Relaxed structures: P63mc ZnO(11-20) on Pna21 CdP2(100)

1 cell of ZnO(11-20) on 1 of CdP2(100), with [0001] along [001]; the film is strained by −0.6% and −3.5% in the plane and +2.6% along its normal. The learned potential PET-MAD placed the film on the substrate, for up to three pairs of terminations. DFT then relaxed up to 6 Å on each side of the interface, with the rest of the substrate held and the rest of the film rigid, and the same atoms of each slab alone.

The interface (8 Cd, 28 O, 16 P and 28 Zn atoms), relaxed in r2SCAN+rVV10:
80
Lattice="5.1701 0 0 0 5.4024 0 0 0 56" pbc="T T F"
P 4.522 2.498 7.41
Cd 2.795 0.645 7.695
P 3.411 3.843 8.702
P 0.71 1.497 8.854
P 1.788 3.017 9.96
Cd 0.014 4.845 10.301
Cd 2.588 2.16 12.194
P 4.375 0.318 12.529
P 3.357 4.176 13.653
P 0.772 1.226 13.777
P 1.79 5.085 14.901
Cd 0.003 3.242 15.236
Cd 2.588 0.541 17.154
P 4.375 2.384 17.489
P 3.357 3.927 18.612
P 0.772 1.475 18.737
P 1.79 3.019 19.86
Cd 0.003 4.861 20.195
Cd 2.579 2.161 22.117
P 4.292 0.245 22.424
P 0.716 1.187 23.595
P 3.321 4.146 23.659
P 1.743 5.159 24.809
Cd 0.175 3.219 25.034
Zn 1.997 0.608 26.968
O 1.221 2.445 27.038
O 3.896 0.428 27.136
Zn 4.599 2.08 27.516
Zn 1.887 3.303 28.672
O 1.314 5.17 28.663
O 3.836 3.208 28.83
Zn 4.523 5.024 28.76
Zn 1.919 0.565 30.349
O 3.884 0.509 30.404
O 1.289 2.433 30.358
Zn 4.502 2.357 30.478
Zn 1.897 3.257 32.035
O 1.301 5.127 32.021
O 3.862 3.241 32.072
Zn 4.506 5.09 32.059
Zn 1.913 0.548 33.7
O 3.88 0.532 33.699
O 1.295 2.407 33.7
Zn 4.498 2.392 33.7
Zn 1.913 3.249 35.357
O 3.88 3.234 35.356
O 1.295 5.108 35.357
Zn 4.498 5.093 35.357
Zn 1.913 0.548 37.015
O 3.88 0.532 37.014
O 1.295 2.407 37.015
Zn 4.498 2.392 37.014
Zn 1.913 3.249 38.672
O 3.88 3.234 38.671
O 1.295 5.108 38.672
Zn 4.498 5.093 38.672
Zn 1.913 0.548 40.329
O 3.88 0.532 40.329
O 1.295 2.407 40.33
Zn 4.498 2.392 40.329
Zn 1.913 3.249 41.987
O 3.88 3.234 41.986
O 1.295 5.108 41.987
Zn 4.498 5.093 41.987
Zn 1.913 0.548 43.644
O 3.88 0.532 43.644
O 1.295 2.407 43.644
Zn 4.498 2.392 43.644
O 3.888 3.216 45.308
Zn 1.923 3.269 45.277
O 1.304 5.13 45.309
Zn 4.508 5.075 45.278
O 3.874 0.503 46.943
O 1.288 2.443 46.944
Zn 1.914 0.598 46.99
Zn 4.499 2.348 46.991
Zn 2.065 3.481 48.384
Zn 4.652 4.871 48.387
O 3.881 3.183 48.625
O 1.297 5.172 48.626

The strained slab of P63mc ZnO(11-20) alone (28 O and 28 Zn atoms), relaxed in r2SCAN+rVV10:
56
Lattice="5.1701 0 0 0 5.4024 0 0 0 35.84" pbc="T T F"
O 3.851 0.457 7.139
O 1.264 2.446 7.14
Zn 2.034 0.757 7.382
Zn 4.619 2.147 7.383
O 3.84 3.182 8.825
Zn 1.878 3.277 8.774
Zn 4.464 5.027 8.774
O 1.254 5.124 8.823
Zn 1.887 0.547 10.49
O 3.854 0.491 10.457
O 1.269 2.409 10.456
Zn 4.472 2.35 10.49
Zn 1.878 3.23 12.119
O 3.847 3.208 12.127
O 1.262 5.091 12.126
Zn 4.464 5.067 12.118
Zn 1.884 0.525 13.774
O 3.852 0.51 13.774
O 1.266 2.384 13.775
Zn 4.47 2.369 13.774
Zn 1.884 3.226 15.432
O 3.852 3.211 15.431
O 1.266 5.085 15.432
Zn 4.47 5.07 15.432
Zn 1.884 0.525 17.089
O 3.852 0.51 17.089
O 1.266 2.384 17.09
Zn 4.47 2.369 17.089
Zn 1.884 3.226 18.747
O 3.852 3.211 18.746
O 1.266 5.085 18.747
Zn 4.47 5.07 18.747
Zn 1.884 0.525 20.404
O 3.852 0.51 20.403
O 1.266 2.384 20.404
Zn 4.47 2.369 20.404
Zn 1.884 3.226 22.061
O 3.852 3.211 22.061
O 1.266 5.085 22.062
Zn 4.47 5.07 22.061
Zn 1.884 0.525 23.719
O 3.852 0.51 23.718
O 1.266 2.384 23.719
Zn 4.47 2.369 23.719
Zn 1.894 3.246 25.351
O 3.86 3.193 25.383
O 1.275 5.107 25.384
Zn 4.48 5.052 25.353
O 3.846 0.48 27.018
O 1.26 2.421 27.019
Zn 1.886 0.575 27.064
Zn 4.471 2.325 27.066
Zn 2.037 3.458 28.459
Zn 4.624 4.848 28.462
O 3.853 3.16 28.7
O 1.269 5.149 28.701
